Relaxed surfaces of SbInPd2 (P4/mmm)

Miller indices refer to the conventional cell with roughly a = 4.6 Å, c = 3.3 Å. A slab's termination, or an adsorbate's site, needn't be the most stable one. Unless it was free, the lattice is the bulk crystal's, which may come from another functional.

A (100) slab (3 In, 6 Pd and 3 Sb atoms), relaxed in PBEsol with the first 4 atoms held:
12
Lattice="3.3657 0 0 0 4.6342 0 0 0 25.9255" pbc="T T F"
Pd 1.683 0 11.804
In 0 2.317 11.804
Sb 0 0 14.121
Pd 1.683 2.317 14.121
In 0 2.317 6.978
Pd 1.683 0 7.346
Sb 0 0 9.463
Pd 1.683 2.317 9.541
In 0 2.317 16.368
Pd 1.683 0 16.594
Pd 1.683 2.317 18.47
Sb 0 0 18.838

A (111) slab (7 In, 14 Pd and 7 Sb atoms), relaxed in PBEsol:
28
Lattice="5.7275 0 0 1.9778 5.3751 0 0 0 28.4273" pbc="T T F"
Sb 7.561 5.274 7.021
In 3.706 2.585 7.068
Pd 6.612 2.449 7.458
Pd 4.581 5.359 7.458
Pd 4.684 1.082 9.404
Pd 2.633 4.022 9.404
Sb 5.591 3.9 9.48
In 1.844 1.287 9.686
In 0.105 0.073 11.844
Sb 3.808 2.656 11.863
Pd 6.735 2.892 11.874
Pd 5.04 5.322 11.874
Sb 1.772 1.236 14.214
Pd 4.636 1.236 14.214
Pd 2.761 3.924 14.214
In 5.624 3.924 14.214
In 3.439 2.399 16.583
Pd 6.209 2.525 16.553
Pd 4.514 4.955 16.553
Sb 7.441 5.191 16.565
In 1.699 1.185 18.741
Sb 5.658 3.947 18.948
Pd 4.587 1.39 19.023
Pd 2.888 3.825 19.023
Pd 2.659 0.023 20.969
Pd 0.94 2.488 20.969
Sb 3.688 2.573 21.406
In 7.543 5.262 21.359

A (101) slab (12 In, 24 Pd and 12 Sb atoms), relaxed in PBEsol with the first 20 atoms held:
48
Lattice="5.7275 0 0 0 9.2684 0 0 0 30.6796" pbc="T T F"
Pd 1.092 0 12.617
Sb 3.956 0 12.617
Pd 1.092 4.634 12.617
Sb 3.956 4.634 12.617
In 2.081 2.317 13.978
Pd 4.945 2.317 13.978
In 2.081 6.951 13.978
Pd 4.945 6.951 13.978
Sb 0.206 0 15.34
Pd 3.07 0 15.34
Sb 0.206 4.634 15.34
Pd 3.07 4.634 15.34
Pd 1.195 2.317 16.701
In 4.059 2.317 16.701
Pd 1.195 6.951 16.701
In 4.059 6.951 16.701
Sb 2.184 0 18.063
Pd 5.048 0 18.063
Sb 2.184 4.634 18.063
Pd 5.048 4.634 18.063
Sb 0.318 0 7.299
Pd 3.101 0 7.675
In 4.121 2.432 8.229
In 4.121 6.836 8.229
Pd 1.218 2.157 8.778
Pd 1.218 7.111 8.778
Pd 5.232 4.634 9.4
Sb 2.228 4.634 9.614
Pd 5.121 0 9.935
Sb 2.176 0 10.085
In 5.668 2.449 11.19
In 5.668 6.82 11.19
Pd 2.754 2.426 11.308
Pd 2.754 6.843 11.308
Pd 3.385 2.208 19.371
Pd 3.385 7.06 19.371
In 0.471 2.185 19.489
In 0.471 7.083 19.489
Sb 3.964 4.634 20.594
Pd 1.018 4.634 20.744
Sb 3.912 0 21.065
Pd 0.907 0 21.28
Pd 4.921 2.477 21.902
Pd 4.921 6.792 21.902
In 2.018 2.202 22.45
In 2.018 7.066 22.45
Pd 3.039 4.634 23.004
Sb 0.094 4.634 23.38

A (201) slab (14 In, 28 Pd and 14 Sb atoms), relaxed in PBEsol with the first 20 atoms held:
56
Lattice="8.1724 0 0 0 9.2684 0 0 0 27.6999" pbc="T T F"
Pd 2.844 0 11.941
Pd 6.931 2.317 11.941
Pd 2.844 4.634 11.941
Pd 6.931 6.951 11.941
Sb 0.144 0 12.896
In 4.231 2.317 12.896
Sb 0.144 4.634 12.896
In 4.231 6.951 12.896
Pd 5.617 0 13.85
Pd 1.531 2.317 13.85
Pd 5.617 4.634 13.85
Pd 1.531 6.951 13.85
Sb 2.917 0 14.804
In 7.003 2.317 14.804
Sb 2.917 4.634 14.804
In 7.003 6.951 14.804
Pd 0.217 0 15.758
Pd 4.303 2.317 15.758
Pd 0.217 4.634 15.758
Pd 4.303 6.951 15.758
In 4.181 7.03 7.246
Sb 0.123 9.088 7.324
Pd 1.587 6.983 8.422
Pd 5.783 9.017 8.365
Pd 1.082 2.053 8.501
Sb 2.428 4.372 8.498
Pd 5.079 4.757 8.506
In 6.579 2.437 8.699
In 7.037 6.644 8.821
Sb 2.947 0.099 8.986
Pd 0.127 4.478 9.933
Pd 4.001 2.535 10.067
Pd 0.073 9.065 10.121
Pd 4.137 7.019 10.189
Sb 5.592 0.034 10.996
Sb 5.547 4.647 11.049
In 1.475 6.852 11.038
In 1.43 2.293 11.088
In 1.631 6.927 16.612
Sb 5.686 0.013 16.651
In 1.586 2.217 16.662
Sb 5.642 4.668 16.704
Pd 7.097 2.385 17.511
Pd 2.988 4.431 17.579
Pd 7.232 7.169 17.633
Pd 2.934 9.112 17.767
Sb 0.114 4.734 18.714
In 4.196 2.01 18.878
In 4.655 7.071 19.001
Pd 6.154 0.122 19.194
Pd 1.98 6.687 19.199
Sb 0.633 9.006 19.202
Pd 1.474 2.348 19.278
Pd 5.451 4.382 19.335
Sb 2.938 4.454 20.376
In 7.052 2.396 20.454

A (100) slab (12 In, 24 Pd and 12 Sb atoms), relaxed in PBEsol:
48
Lattice="5.7275 0 0 -2.1839 10.8931 0 0 0 28.2427" pbc="T T F"
Sb 3.724 2.754 7.3
Sb -2.158 10.862 7.3
Pd 2.796 0.264 7.639
Pd 0.953 2.46 7.639
In 3.647 6.808 9.094
In -0.117 4.284 9.263
In 1.683 9.333 9.263
Pd 2.7 4.172 9.421
Pd -1.134 9.444 9.421
Pd 4.739 1.362 9.52
Pd 0.783 6.808 9.741
In 1.875 1.362 9.848
Sb 3.872 2.752 11.793
Pd 0.939 3.063 11.778
Pd -0.826 5.357 11.816
Sb 2.078 5.545 11.766
Sb -0.513 8.072 11.766
Pd 2.392 8.259 11.816
Pd 0.627 10.553 11.778
Sb 3.421 10.864 11.793
In 1.875 1.362 13.932
Pd 0.783 6.808 14.01
In -0.103 4.085 14.121
Pd 2.761 4.085 14.121
Pd -1.195 9.531 14.121
In 1.669 9.531 14.121
Pd 4.739 1.362 14.233
In 3.647 6.808 14.311
Pd 0.62 2.813 16.426
Sb 1.649 5.418 16.449
Sb -0.084 8.199 16.449
Pd 0.946 10.804 16.426
Sb 0.306 0.098 16.476
Sb 3.443 2.625 16.476
Pd 4.583 5.107 16.464
Pd 2.711 8.51 16.464
In 3.647 6.808 18.395
Pd 4.739 1.362 18.501
Pd 0.783 6.808 18.723
Pd 2.822 3.997 18.822
Pd -1.256 9.619 18.822
In -0.089 3.886 18.979
In 1.655 9.73 18.979
In 1.875 1.362 19.149
Pd 4.568 5.71 20.604
Pd 2.725 7.906 20.604
Sb 1.797 5.416 20.943
Sb -0.232 8.201 20.943
